Relaxed crystal structures

Fe2NiCu (P4/mmm), relaxed in r2SCAN:
{"group": "P4/mmm", "cell": {"a": 3.524, "c": 3.688}, "sites": [["Fe", "2e", 0, 0.5, 0.5], ["Ni", "1a", 0, 0, 0], ["Cu", "1c", 0.5, 0.5, 0]]}

Fe6InSn (P-6m2), relaxed in r2SCAN:
{"group": "P-6m2", "cell": {"a": 5.483, "c": 4.332}, "sites": [["Sn", "1a", 0, 0, 0], ["In", "1d", "1/3", "2/3", 0.5], ["Fe", "3j", 0.5165, 0.4835, 0], ["Fe", "3k", 0.8171, 0.1829, 0.5]]}

Fe2CoCu (P4/mmm), relaxed in r2SCAN:
{"group": "P4/mmm", "cell": {"a": 2.893, "c": 5.583}, "sites": [["Co", "1a", 0, 0, 0], ["Cu", "1b", 0, 0, 0.5], ["Fe", "2h", 0.5, 0.5, 0.244]]}

Fe5Co4Sn (R-3m), relaxed in r2SCAN:
{"group": "R-3m", "cell": {"a": 4.083, "c": 25.199}, "sites": [["Sn", "3a", 0, 0, 0], ["Co", "6c", 0, 0, 0.1038], ["Fe", "6c", 0, 0, 0.1988], ["Co", "6c", 0, 0, 0.2946], ["Fe", "6c", 0, 0, 0.403], ["Fe", "3b", 0, 0, 0.5]]}

Fe4Co3Ni (Im-3m), relaxed in PBEsol:
{"group": "Im-3m", "cell": {"a": 5.601}, "sites": [["Ni", "2a", 0, 0, 0], ["Co", "6b", 0, 0.5, 0.5], ["Fe", "8c", 0.25, 0.25, 0.25]]}

Fe5Co3Ni2 (R-3m), relaxed in r2SCAN:
{"group": "R-3m", "cell": {"a": 4.015, "c": 24.596}, "sites": [["Co", "3a", 0, 0, 0], ["Fe", "6c", 0, 0, 0.1009], ["Co", "6c", 0, 0, 0.2006], ["Fe", "6c", 0, 0, 0.2995], ["Ni", "6c", 0, 0, 0.3983], ["Fe", "3b", 0, 0, 0.5]]}

Fe5Co3Ni2 (P4/mmm), relaxed in r2SCAN:
{"group": "P4/mmm", "cell": {"a": 2.874, "c": 13.858}, "sites": [["Co", "1a", 0, 0, 0], ["Fe", "2h", 0.5, 0.5, 0.1008], ["Co", "2g", 0, 0, 0.2029], ["Fe", "2h", 0.5, 0.5, 0.3016], ["Ni", "2g", 0, 0, 0.4026], ["Fe", "1d", 0.5, 0.5, 0.5]]}

Fe5Co3Ni2 (P2/m), relaxed in r2SCAN:
{"group": "P2/m", "cell": {"a": 4.07, "b": 2.783, "c": 10.18, "beta": 97.48}, "sites": [["Fe", "1a", 0, 0, 0], ["Co", "1e", 0.5, 0.5, 0], ["Fe", "2m", 0.5649, 0, 0.1978], ["Co", "2n", 0.0655, 0.5, 0.2011], ["Fe", "2m", 0.1498, 0, 0.4066], ["Ni", "2n", 0.6371, 0.5, 0.3933]]}

Fe4Co3Ni (P2/m), relaxed in r2SCAN:
{"group": "P2/m", "cell": {"a": 4.043, "b": 2.811, "c": 16.107, "beta": 92.45}, "sites": [["Fe", "2m", 0.7605, 0, 0.0622], ["Co", "2n", 0.2605, 0.5, 0.0627], ["Fe", "2m", 0.2818, 0, 0.188], ["Co", "2n", 0.7816, 0.5, 0.1872], ["Fe", "2m", 0.8025, 0, 0.311], ["Co", "2n", 0.3031, 0.5, 0.3133], ["Fe", "2m", 0.3082, 0, 0.4418], ["Ni", "2n", 0.8154, 0.5, 0.433]]}

Fe4Co3Ni (P4/mmm), relaxed in r2SCAN:
{"group": "P4/mmm", "cell": {"a": 5.651, "c": 2.863}, "sites": [["Ni", "1a", 0, 0, 0], ["Co", "1c", 0.5, 0.5, 0], ["Co", "2f", 0, 0.5, 0], ["Fe", "4k", 0.2513, 0.2513, 0.5]]}
